Relaxed structures from a DFT study of interstitial H near the interface of SiO2 on the polar faces of 4H-SiC (model 3)

They can include metastable forms and reference structures, such as a clean host or a free molecule. Learned potentials proposed many of the starting structures, and made any amorphous part.

A periodic cell (C182H17O124Si238, net moment 1 μB), relaxed in HSE06:
561
Lattice="10.6704 11.089 0 -11.524 11.089 0 -0.2774 0.1456 26.3739" pbc="T T T"
C 4.114 4.495 0.612
C 3.27 7.486 0.594
C 3.687 15.584 0.614
C 2.843 18.574 0.595
C -0.973 3.014 0.739
C -5.593 9.646 0.688
C 5.504 9.647 0.688
C -3.495 11.878 0.681
C 7.602 11.879 0.682
C -6.499 12.616 0.709
C 4.598 12.616 0.711
C -1.398 14.103 0.739
C -4.395 14.855 0.685
C 6.702 14.855 0.686
C 0.033 0.055 0.756
C 1.952 2.184 0.756
C 1.148 5.222 0.754
C -1.806 5.969 0.801
C -4.79 6.71 0.771
C 6.307 6.711 0.769
C 0.329 8.173 0.801
C -2.589 8.98 0.823
C 8.508 8.981 0.822
C -8.69 10.413 0.839
C 2.407 10.413 0.84
C -0.393 11.144 0.757
C 1.526 13.273 0.757
C 0.722 16.311 0.755
C -2.232 17.058 0.8
C -0.097 19.262 0.801
Si -7.816 13.841 1.244
Si 3.282 13.841 1.247
Si 0.721 3.499 1.346
Si -2.254 4.244 1.329
Si 2.86 5.742 1.271
Si -6.091 7.942 1.309
Si 5.006 7.942 1.308
Si -6.915 10.885 1.289
Si 4.182 10.886 1.291
Si -1.756 12.354 1.284
Si 9.341 12.354 1.285
Si -4.791 13.117 1.317
Si 6.306 13.117 1.318
Si 0.295 14.588 1.348
Si -2.68 15.333 1.327
Si -5.682 16.072 1.309
Si 5.415 16.071 1.311
Si 2.433 16.83 1.273
Si -0.11 6.457 1.377
Si -3.073 7.205 1.357
Si 2.025 8.66 1.38
Si -0.872 9.447 1.416
Si -3.925 10.183 1.374
Si 7.171 10.183 1.375
Si -0.537 17.546 1.377
Si -3.5 18.295 1.355
Si 1.598 19.749 1.38
Si -1.299 20.536 1.415
Si -9.903 11.634 1.629
Si 1.194 11.634 1.63
C 0.742 3.499 3.236
C -2.247 4.237 3.221
C 2.88 5.732 3.18
C -3.085 7.217 3.238
C -6.092 7.942 3.204
C 5.005 7.942 3.203
C -3.934 10.162 3.244
C 7.163 10.163 3.245
C -6.933 10.887 3.201
C 4.165 10.888 3.204
C -1.797 12.365 3.205
C 9.299 12.365 3.206
C -4.8 13.111 3.203
C 6.297 13.111 3.205
C -7.806 13.85 3.169
C 3.291 13.851 3.171
C 0.316 14.588 3.237
C -2.673 15.327 3.219
C -5.67 16.07 3.197
C 5.427 16.069 3.2
C 2.454 16.82 3.183
C -3.512 18.306 3.237
C -0.102 6.46 3.258
C 2.036 8.667 3.265
C -0.923 9.426 3.29
C -0.528 17.549 3.258
C 1.61 19.756 3.265
C -1.35 20.516 3.29
C -9.914 11.632 3.417
C 1.184 11.633 3.419
Si 2.454 4.003 3.829
Si -3.526 5.475 3.841
Si 4.578 6.217 3.832
Si -5.227 11.386 3.848
Si -3.087 13.599 3.838
Si 8.009 13.599 3.84
Si -6.092 14.345 3.82
Si 5.006 14.345 3.823
Si 2.028 15.091 3.832
Si -3.951 16.565 3.838
Si 4.153 17.305 3.835
Si 0.307 1.794 3.91
Si -0.537 4.737 3.864
Si 1.607 6.945 3.874
Si -1.375 7.697 3.884
Si -4.379 8.432 3.852
Si 6.719 8.433 3.851
Si -7.358 9.169 3.864
Si 3.739 9.17 3.864
Si 0.764 9.886 3.949
Si -2.221 10.653 3.876
Si 8.876 10.653 3.876
Si 5.871 11.387 3.85
Si -8.183 12.136 3.886
Si 2.914 12.138 3.89
Si -0.119 12.883 3.911
Si -0.963 15.826 3.864
Si 1.18 18.034 3.874
Si -1.802 18.786 3.883
Si 0.338 20.975 3.949
C 2.458 4.003 5.729
C -3.523 5.476 5.735
C 4.583 6.219 5.726
C -4.379 8.428 5.743
C 6.718 8.428 5.743
C -5.226 11.381 5.738
C 5.872 11.383 5.742
C -3.087 13.602 5.733
C 8.008 13.601 5.737
C -6.084 14.345 5.717
C 5.013 14.345 5.72
C 2.033 15.09 5.734
C -3.947 16.565 5.731
C 4.157 17.306 5.73
C 0.318 1.788 5.788
C -0.528 4.74 5.755
C 1.609 6.952 5.764
C -1.38 7.696 5.772
C -7.36 9.174 5.757
C 3.737 9.174 5.757
C 0.759 9.901 5.821
C -2.231 10.648 5.766
C 8.867 10.648 5.766
C -8.197 12.132 5.769
C 2.901 12.135 5.774
C -0.108 12.877 5.788
C -0.954 15.829 5.756
C 1.183 18.041 5.765
C -1.806 18.785 5.771
C 0.332 20.99 5.82
Si -4.8 13.109 6.341
Si 6.295 13.111 6.348
Si -5.659 16.076 6.339
Si 5.437 16.073 6.348
Si 0.756 3.515 6.384
Si -2.236 4.243 6.356
Si 2.886 5.721 6.375
Si -0.097 6.465 6.388
Si -3.091 7.2 6.367
Si -6.085 7.936 6.371
Si 5.011 7.936 6.37
Si 2.04 8.669 6.411
Si -0.956 9.415 6.413
Si -3.943 10.148 6.37
Si 7.155 10.148 6.37
Si -6.927 10.894 6.383
Si 4.17 10.894 6.383
Si -9.914 11.642 6.404
Si 1.183 11.642 6.405
Si -1.812 12.374 6.383
Si 9.284 12.374 6.383
Si -7.789 13.862 6.358
Si 3.313 13.863 6.368
Si 0.33 14.604 6.385
Si -2.662 15.332 6.356
Si 2.459 16.81 6.375
Si -0.523 17.554 6.388
Si -3.518 18.289 6.366
Si 1.613 19.758 6.41
Si -1.382 20.504 6.412
C -2.227 4.248 8.235
C -3.084 7.202 8.248
C -4.791 13.096 8.215
C 6.293 13.107 8.229
C -7.813 13.855 8.229
C 3.306 13.862 8.248
C -2.652 15.337 8.236
C -5.656 16.092 8.216
C 5.435 16.074 8.233
C -3.508 18.294 8.248
C 0.758 3.515 8.272
C 2.883 5.723 8.264
C -0.09 6.475 8.277
C -6.088 7.933 8.258
C 5.008 7.936 8.258
C 2.035 8.674 8.298
C -0.952 9.419 8.301
C -3.94 10.137 8.256
C 7.157 10.14 8.256
C -6.935 10.891 8.263
C 4.162 10.892 8.263
C -9.921 11.641 8.297
C 1.179 11.643 8.297
C -1.805 12.368 8.257
C 9.289 12.369 8.257
C 0.336 14.603 8.272
C 2.456 16.813 8.264
C -0.516 17.565 8.277
C 1.609 19.764 8.298
C -1.379 20.508 8.301
Si -3.942 3.753 8.829
Si -4.375 14.84 8.826
Si 2.034 2.281 8.914
Si -0.952 3.003 8.87
Si 4.161 4.479 8.882
Si 1.182 5.239 8.91
Si -1.797 5.979 8.876
Si -4.789 6.712 8.863
Si 6.31 6.718 8.861
Si 3.306 7.436 8.92
Si 0.33 8.196 8.943
Si -2.653 8.913 8.917
Si -5.653 9.657 8.881
Si 5.444 9.658 8.881
Si -8.639 10.402 8.914
Si 2.458 10.402 8.914
Si -0.533 11.146 8.928
Si 10.561 11.145 8.928
Si -3.512 11.867 8.856
Si 7.581 11.87 8.857
Si -6.52 12.636 8.864
Si 4.576 12.626 8.867
Si 1.614 13.372 8.916
Si -1.377 14.092 8.87
Si 3.725 15.578 8.884
Si 0.754 16.328 8.909
Si -2.224 17.068 8.876
Si 2.88 18.527 8.92
Si -0.097 19.285 8.943
Si -3.08 20.004 8.917
H -6.104 14.347 9.644
C -0.949 2.992 10.747
C -3.936 3.755 10.691
C -4.779 6.715 10.738
C -3.518 11.855 10.727
C 7.576 11.858 10.727
C 4.566 12.624 10.749
C -1.373 14.081 10.748
C -4.356 14.845 10.7
C -5.205 17.808 10.738
C -0.115 0.066 10.836
C 4.139 4.495 10.787
C 1.174 5.244 10.808
C -1.779 5.984 10.759
C 3.297 7.435 10.828
C -2.641 8.903 10.829
C -5.654 9.648 10.765
C 5.442 9.651 10.764
C -8.644 10.406 10.808
C 2.455 10.407 10.807
C -0.54 11.155 10.836
C -6.532 12.617 10.76
C -9.481 13.379 10.823
C 1.619 13.379 10.822
C 3.717 15.579 10.775
C 0.75 16.332 10.807
C -2.203 17.075 10.759
C 2.871 18.522 10.828
C -3.068 19.994 10.828
C 0.337 8.211 10.861
C -0.09 19.3 10.861
Si -2.217 4.248 11.299
Si -5.224 4.986 11.294
Si -4.797 13.104 11.281
Si 6.295 13.11 11.271
Si -2.634 15.339 11.304
Si -5.649 16.083 11.305
Si 0.737 3.518 11.404
Si -3.074 7.158 11.428
Si -6.074 7.917 11.383
Si 5.022 7.921 11.382
Si -3.943 10.137 11.379
Si 7.154 10.139 11.378
Si -6.928 10.883 11.39
Si 4.171 10.893 11.384
Si -9.919 11.65 11.432
Si 1.18 11.651 11.432
Si -1.856 12.382 11.42
Si 9.238 12.383 11.419
Si 0.313 14.607 11.404
Si -3.499 18.249 11.428
Si 2.864 5.71 11.476
Si -0.088 6.481 11.457
Si -9.048 8.698 11.488
Si 2.049 8.7 11.488
Si -0.948 9.439 11.509
Si -7.77 13.868 11.475
Si 3.335 13.869 11.462
Si 2.445 16.792 11.47
Si -0.512 17.57 11.458
Si -1.375 20.528 11.509
C -2.188 4.26 13.12
C -5.241 4.992 13.107
C -4.806 13.088 13.087
C 6.289 13.09 13.078
C -2.613 15.349 13.124
C -5.667 16.083 13.115
C 0.708 3.526 13.283
C -6.068 7.884 13.255
C 5.029 7.885 13.254
C -3.956 10.112 13.252
C 7.141 10.113 13.251
C -6.906 10.886 13.272
C 4.192 10.889 13.267
C -9.917 11.685 13.314
C 1.18 11.686 13.313
C -1.914 12.396 13.345
C 9.183 12.396 13.343
C 0.283 14.615 13.283
C 2.862 5.684 13.433
C -0.062 6.495 13.376
C -3.069 7.109 13.351
C -9.014 8.728 13.423
C 2.083 8.73 13.422
C -7.728 13.877 13.448
C 3.37 13.877 13.44
C 2.438 16.771 13.428
C -0.487 17.584 13.376
C -3.495 18.199 13.352
C -0.942 9.467 13.468
C -1.368 20.556 13.468
Si 0.237 1.803 13.83
Si -2.816 2.661 13.842
Si -4.355 8.354 13.829
Si 6.742 8.355 13.829
Si -5.198 11.424 13.765
Si 5.9 11.427 13.76
Si -0.188 12.893 13.83
Si -3.24 13.75 13.847
Si -0.585 4.769 13.879
Si -3.561 5.268 13.863
Si 4.632 6.145 13.855
Si -8.164 12.117 13.912
Si 2.935 12.119 13.909
Si -5.873 14.396 13.877
Si 5.224 14.395 13.871
Si -1.008 15.858 13.881
Si -3.985 16.359 13.867
Si 4.207 17.231 13.851
Si 2.387 3.921 14.033
Si 1.648 7.006 14.031
Si -1.384 7.69 14.002
Si -7.239 9.163 13.956
Si 3.858 9.167 13.953
Si -2.319 10.667 13.986
Si 8.778 10.667 13.985
Si 1.963 15.008 14.029
Si 1.224 18.093 14.029
Si -1.809 18.779 14.003
Si -10.29 10.001 14.059
Si 0.808 10.002 14.058
C -3.934 3.735 15.084
C -4.358 14.825 15.088
O 0.087 1.877 15.441
O -5.07 11.646 15.379
O 6.029 11.652 15.374
O -0.338 12.967 15.441
O -0.891 4.843 15.51
O -6.241 5.935 15.461
O 4.854 5.94 15.464
H -1.404 7.661 15.484
O -4.384 8.25 15.452
O 6.711 8.251 15.453
O -8.104 11.936 15.534
O 2.995 11.936 15.53
O -1.314 15.932 15.511
H -1.829 18.75 15.485
O -6.86 9.139 15.585
O 4.236 9.144 15.582
O -2.637 10.68 15.619
O 8.46 10.681 15.619
O 2.045 3.642 15.663
O 1.766 7.21 15.668
O -10.086 10.254 15.703
O 1.012 10.256 15.703
O 1.622 14.731 15.659
O 1.344 18.295 15.666
H -3.931 3.728 16.168
H -4.357 14.815 16.173
Si -3.982 11.098 16.441
Si 7.114 11.103 16.437
Si 1.008 2.657 16.506
Si -5.537 8.738 16.476
Si 5.558 8.743 16.475
Si 0.586 13.747 16.504
Si -9.132 11.266 16.586
Si 1.968 11.267 16.584
Si -0.584 4.894 17.094
Si 4.712 6.048 17.059
Si -1.006 15.983 17.096
Si 4.287 17.132 17.056
Si 1.863 6.768 17.221
Si 1.44 17.856 17.221
O -4.789 9.943 17.261
O 6.305 9.948 17.258
O -9.827 12.546 17.322
O 1.276 12.547 17.32
O 0 3.439 17.498
O 0.592 5.879 17.492
O 3.178 5.888 17.476
O -5.871 7.525 17.487
O 5.221 7.531 17.488
O -3.609 12.278 17.458
O 7.487 12.282 17.455
O -0.421 14.529 17.498
O 0.168 16.969 17.493
O 2.754 16.974 17.475
O -8.386 10.544 17.808
O 2.713 10.544 17.807
O -6.021 15.947 17.786
O 5.078 15.941 17.784
O -1.766 5.502 18.025
O -2.19 16.589 18.026
O 1.827 7.856 18.416
O 1.404 18.944 18.416
Si -3.916 12.748 18.949
Si 7.181 12.748 18.949
O -4.484 14.258 18.985
O 6.615 14.258 18.99
Si -5.791 15.187 19.19
Si 5.307 15.186 19.191
Si -1.468 6.28 19.444
O -0.579 7.652 19.429
Si -8.514 10.539 19.422
Si 2.584 10.539 19.42
Si -1.893 17.368 19.445
O -1.004 18.739 19.429
O -7.047 14.264 19.624
O 4.051 14.263 19.625
Si 0.919 8.223 19.719
O -4.989 11.769 19.678
O 6.108 11.768 19.677
Si 0.494 19.31 19.718
O -9.932 9.831 19.836
O 1.165 9.833 19.834
O -2.524 12.683 19.774
O 8.574 12.678 19.772
O -7.261 9.625 19.913
O 3.836 9.624 19.912
O -2.918 6.702 19.996
O -3.343 17.79 19.995
O -8.457 12.034 20.058
O 2.641 12.034 20.058
O -5.094 5.217 20.32
O -5.519 16.304 20.321
O -0.692 5.186 20.367
O -1.117 16.274 20.368
O -5.222 7.866 20.508
O 5.875 7.864 20.508
Si -4.318 6.556 20.775
Si -7.671 13.274 20.755
Si 3.426 13.273 20.756
Si -4.743 17.644 20.775
Si -6.317 8.938 21.032
Si 4.78 8.937 21.031
O 1.37 7.631 21.169
O 0.945 18.718 21.168
Si -5.24 11.691 21.288
Si 5.858 11.69 21.287
Si -2.464 12.765 21.38
Si 8.634 12.762 21.378
O -5.506 10.161 21.737
O 5.592 10.16 21.736
O -6.493 12.63 21.662
O 4.605 12.629 21.662
O -8.589 14.149 21.749
O 2.509 14.147 21.75
O -1.654 3.165 21.809
Si -0.737 4.485 21.819
O -2.083 14.257 21.813
Si -1.163 15.575 21.821
O -7.28 8.141 22.044
O 3.817 8.141 22.043
O -1.406 11.729 22.009
O 9.692 11.726 22.008
O -3.918 12.329 21.97
O 7.18 12.327 21.968
O 2.799 5.708 22.096
O 2.374 16.795 22.098
Si 2.477 7.284 22.299
Si 2.051 18.372 22.299
O 0.706 4.146 22.43
O -3.978 6.377 22.351
O 0.28 15.235 22.431
O -4.403 17.466 22.351
Si 2.305 4.26 22.62
Si 1.879 15.348 22.621
O -1.461 5.521 22.801
O -1.885 16.615 22.801
O -2.335 9.627 23.28
O 8.761 9.625 23.28
Si -2.849 5.986 23.428
Si -3.275 17.075 23.429
Si -1.596 11.057 23.457
Si 9.501 11.055 23.457
O 2.03 7.602 23.861
O 1.604 18.689 23.862
O -11.225 11.044 24.127
O -0.127 11.046 24.128
O 2.707 4.191 24.203
O 2.28 15.279 24.205
O -2.434 7.269 24.298
O -2.863 18.357 24.301
Si -3.027 8.734 24.437
Si -3.455 19.823 24.437
O -3.361 4.922 24.501
O -4.632 8.629 24.542
O 6.464 8.631 24.542
O -2.506 11.909 24.473
O 8.591 11.907 24.472
O -3.784 16.007 24.498
O -6.257 15.204 24.626
O 4.839 15.2 24.628
O -7.125 9.102 24.7
O 3.971 9.105 24.699
O -5.144 11.107 24.687
O 5.952 11.109 24.687
O -4.378 13.52 24.678
O 6.723 13.522 24.678
O 4.076 6.399 24.772
O 3.65 17.486 24.773
Si 3.91 4.817 25.116
Si -7.922 7.727 25.059
Si 3.174 7.729 25.058
Si 3.483 15.904 25.118
Si -5.707 9.674 25.209
Si 5.389 9.677 25.209
Si -3.936 12.081 25.204
Si 7.161 12.082 25.204
Si -4.775 14.964 25.207
Si 6.322 14.965 25.209
Si -10.705 11.488 25.578
Si 0.394 11.488 25.579
O 1.361 1.968 25.731
O 0.936 13.057 25.732
O -2.541 9.408 25.813
O 8.555 9.41 25.813
O -9.358 10.555 25.806
O 1.741 10.556 25.807
H -1.216 3.182 26.016
H 0.815 5.36 26.03
H 6.049 6.859 26.049
H -6.77 12.744 25.985
H 4.327 12.744 25.987
H -1.64 14.271 26.016
H 0.39 16.448 26.032
H -2.053 6.134 26.086
H -5.048 6.858 26.051
H 0.05 8.331 26.079
H -2.478 17.224 26.085
H -0.376 19.42 26.078
